Relaxed structures: Fm-3m RbBr(110) on P21/c La2SiO5(100)

3 cells of RbBr(110) on 2 of La2SiO5(100), with [001] along [001]; the film is strained by +3.1% and +2.3% in the plane and −2.4% along its normal. The learned potential PET-MAD placed the film on the substrate, for up to three pairs of terminations. DFT then relaxed up to 6 Å on each side of the interface, with the rest of the substrate held and the rest of the film rigid, and the same atoms of each slab alone.

The interface (24 Br, 48 La, 120 O, 24 Rb and 24 Si atoms), relaxed in r2SCAN+rVV10:
240
Lattice="7.0117 0 0 0 15.003 0 0 0 57.6" pbc="T T F"
O 6.694 1.685 7.035
O 3.188 2.057 7.024
O 5.381 4.184 6.984
La 3.077 4.416 7.003
La 6.583 6.833 7.001
O 1.875 7.061 6.982
O 6.694 9.187 7.035
O 3.188 9.559 7.024
O 5.381 11.686 6.984
La 3.077 11.918 7.003
La 6.583 14.335 7.001
O 1.875 14.562 6.982
Si 2.995 0.573 7.614
Si 6.502 3.172 7.619
Si 2.995 8.075 7.614
Si 6.502 10.673 7.619
O 0.812 4.177 7.651
O 4.316 7.069 7.651
O 0.812 11.678 7.651
O 4.316 14.571 7.651
O 2.751 0.82 9.257
O 6.256 2.931 9.262
O 3.131 4.634 9.254
O 6.638 6.611 9.253
O 2.751 8.322 9.257
O 6.256 10.433 9.262
O 3.131 12.136 9.254
O 6.638 14.112 9.253
La 0.793 4.695 10.137
La 4.298 6.557 10.136
La 0.793 12.196 10.137
La 4.298 14.059 10.136
La 0.518 1.007 10.38
La 4.025 2.742 10.384
La 0.518 8.509 10.38
La 4.025 10.243 10.384
O 5.261 0.927 11.265
O 1.755 2.817 11.267
O 5.526 4.762 11.335
O 2.02 6.491 11.334
O 5.261 8.428 11.265
O 1.755 10.319 11.267
O 5.526 12.263 11.335
O 2.02 13.992 11.334
O 0.614 0.531 12.847
O 4.12 3.22 12.847
O 0.614 8.032 12.847
O 4.12 10.722 12.847
Si 5.333 4.335 12.898
Si 1.827 6.917 12.898
Si 5.333 11.837 12.898
Si 1.827 14.418 12.898
O 3.093 0.281 13.476
O 6.598 3.47 13.476
O 3.093 7.782 13.476
O 6.598 10.972 13.476
La 5.428 1.155 13.693
La 1.922 2.596 13.693
La 5.428 8.656 13.693
La 1.922 10.098 13.693
O 1.589 5.646 13.853
O 5.095 5.607 13.853
O 1.589 13.147 13.853
O 5.095 13.108 13.853
O 0.286 1.856 15.484
O 3.792 1.895 15.484
O 0.286 9.357 15.484
O 3.792 9.396 15.484
La 6.964 4.905 15.643
La 3.458 6.347 15.643
La 6.964 12.407 15.643
La 3.458 13.848 15.643
O 2.288 4.032 15.861
O 5.793 7.221 15.861
O 2.288 11.533 15.861
O 5.793 14.722 15.861
Si 0.047 0.585 16.439
Si 3.553 3.166 16.439
Si 0.047 8.086 16.439
Si 3.553 10.668 16.439
O 4.766 4.281 16.49
O 1.26 6.971 16.49
O 4.766 11.783 16.49
O 1.26 14.472 16.49
O 6.862 0.994 18.015
O 3.356 2.757 18.015
O 6.862 8.495 18.015
O 3.356 10.259 18.015
O 0.116 4.699 18.071
O 3.622 6.553 18.071
O 0.116 12.201 18.071
O 3.622 14.055 18.071
La 4.862 4.686 18.964
La 1.357 6.566 18.964
La 4.862 12.187 18.964
La 1.357 14.068 18.964
La 4.567 0.935 19.167
La 1.062 2.816 19.167
La 4.567 8.437 19.167
La 1.062 10.317 19.167
O 2.303 0.948 20.059
O 5.808 2.802 20.059
O 2.568 4.744 20.115
O 6.074 6.508 20.115
O 2.303 8.45 20.059
O 5.808 10.304 20.059
O 2.568 12.246 20.115
O 6.074 14.009 20.115
O 4.664 0.531 21.641
O 1.158 3.22 21.641
O 4.664 8.032 21.641
O 1.158 10.722 21.641
Si 2.371 4.335 21.692
Si 5.877 6.917 21.692
Si 2.371 11.837 21.692
Si 5.877 14.418 21.692
O 0.131 0.281 22.27
O 3.637 3.47 22.27
O 0.131 7.782 22.27
O 3.637 10.972 22.27
La 2.466 1.155 22.487
La 5.972 2.596 22.487
La 2.466 8.656 22.487
La 5.972 10.098 22.487
O 2.132 5.607 22.647
O 5.638 5.646 22.647
O 2.132 13.108 22.647
O 5.638 13.147 22.647
O 0.83 1.895 24.278
O 4.335 1.856 24.278
O 0.83 9.396 24.278
O 4.335 9.357 24.278
La 4.002 4.905 24.437
La 0.496 6.347 24.437
La 4.002 12.407 24.437
La 0.496 13.848 24.437
O 6.337 4.032 24.655
O 2.831 7.221 24.655
O 6.337 11.533 24.655
O 2.831 14.722 24.655
Si 4.097 0.585 25.233
Si 0.591 3.166 25.233
Si 4.097 8.086 25.233
Si 0.591 10.668 25.233
O 1.804 4.281 25.284
O 5.31 6.971 25.284
O 1.804 11.783 25.284
O 5.31 14.472 25.284
O 3.904 1.012 26.8
O 0.384 2.764 26.811
O 3.905 8.497 26.806
O 0.388 10.251 26.806
O 4.167 4.672 26.873
O 0.661 6.559 26.864
O 4.167 12.172 26.881
O 0.663 14.067 26.874
La 1.894 4.738 27.743
La 5.399 6.512 27.734
La 5.402 14.01 27.727
La 1.903 12.242 27.776
La 1.605 0.943 27.995
La 5.118 2.805 28.022
La 1.623 8.439 27.982
La 5.117 10.302 28.017
O 2.79 2.848 28.845
O 2.79 10.334 28.84
O 6.286 0.883 28.861
O 3.191 6.616 28.904
O 6.316 8.383 28.873
O 6.678 12.099 28.942
O 3.189 14.2 28.875
O 6.657 4.657 28.973
O 1.629 7.936 30.437
O 1.592 0.442 30.478
O 5.091 3.277 30.504
Si 2.93 6.907 30.524
O 5.086 10.782 30.485
Si 2.877 14.387 30.503
Si 6.386 4.321 30.582
Si 6.404 11.792 30.555
O 2.593 12.902 31.046
La 2.824 3.028 31.147
La 6.332 0.62 31.175
O 0.504 3.308 31.22
O 2.737 5.469 31.234
O 4.058 7.896 31.202
La 6.421 8.216 31.165
La 2.822 10.507 31.17
O 0.469 10.747 31.24
O 3.991 0.318 31.272
O 6.228 13.213 31.295
O 6.168 5.704 31.388
Rb 4.104 6.444 33.604
Rb 0.012 4.256 33.827
Rb 6.828 11.972 33.87
Br 0.863 7.846 34.007
Rb 3.277 14.756 34.03
Br 3.393 11.42 34.06
Br 3.31 3.194 34.235
Br 6.817 0.548 34.27
Br 5.689 5.29 36.75
Rb 2.319 10.154 36.835
Br 5.915 10.329 36.836
Rb 2.206 5.23 36.887
Br 2.315 2.751 39.059
Rb 5.821 2.751 39.059
Br 2.315 7.752 39.059
Rb 5.821 7.752 39.059
Br 2.315 12.753 39.059
Rb 5.821 12.753 39.059
Rb 2.315 0.25 41.426
Br 5.821 0.25 41.426
Rb 2.315 5.251 41.426
Br 5.821 5.251 41.426
Rb 2.315 10.252 41.426
Br 5.821 10.252 41.426
Br 2.315 2.751 43.794
Rb 5.821 2.751 43.794
Br 2.315 7.752 43.794
Rb 5.821 7.752 43.794
Br 2.315 12.753 43.794
Rb 5.821 12.753 43.794
Rb 2.315 0.25 46.161
Br 5.821 0.25 46.161
Rb 2.315 5.251 46.161
Br 5.821 5.251 46.161
Rb 2.315 10.252 46.161
Br 5.821 10.252 46.161
Br 2.318 2.752 48.584
Rb 5.829 2.752 48.572
Br 2.318 7.753 48.584
Rb 5.829 7.753 48.572
Br 2.318 12.754 48.584
Rb 5.829 12.755 48.572
Rb 2.315 0.248 50.811
Br 5.82 0.258 50.826
Rb 2.315 5.249 50.811
Br 5.82 5.259 50.826
Rb 2.315 10.25 50.811
Br 5.82 10.261 50.826

The strained slab of Fm-3m RbBr(110) alone (24 Br and 24 Rb atoms), relaxed in r2SCAN+rVV10:
48
Lattice="7.0117 0 0 0 15.003 0 0 0 30.24" pbc="T T F"
Br 2.42 2.795 6.91
Rb 5.932 2.79 6.933
Br 2.409 7.788 6.904
Rb 5.894 7.786 6.931
Br 2.411 12.797 6.895
Rb 5.932 12.791 6.927
Rb 2.425 0.29 9.158
Br 5.927 0.287 9.158
Rb 2.412 5.291 9.168
Br 5.92 5.291 9.164
Rb 2.41 10.297 9.152
Br 5.916 10.294 9.157
Br 2.416 2.788 11.579
Rb 5.921 2.788 11.579
Br 2.416 7.789 11.579
Rb 5.921 7.789 11.579
Br 2.416 12.79 11.579
Rb 5.921 12.79 11.579
Rb 2.416 0.288 13.946
Br 5.921 0.288 13.946
Rb 2.416 5.289 13.946
Br 5.921 5.289 13.946
Rb 2.416 10.29 13.946
Br 5.921 10.29 13.946
Br 2.416 2.788 16.313
Rb 5.921 2.788 16.313
Br 2.416 7.789 16.313
Rb 5.921 7.789 16.313
Br 2.416 12.79 16.313
Rb 5.921 12.79 16.313
Rb 2.416 0.288 18.68
Br 5.921 0.288 18.68
Rb 2.416 5.289 18.68
Br 5.921 5.289 18.68
Rb 2.416 10.29 18.68
Br 5.921 10.29 18.68
Br 2.419 2.789 21.103
Rb 5.93 2.79 21.092
Br 2.419 7.79 21.103
Rb 5.93 7.791 21.092
Br 2.419 12.791 21.103
Rb 5.93 12.792 21.092
Rb 2.416 0.285 23.331
Br 5.921 0.296 23.345
Rb 2.416 5.286 23.331
Br 5.921 5.297 23.345
Rb 2.416 10.287 23.331
Br 5.921 10.298 23.345
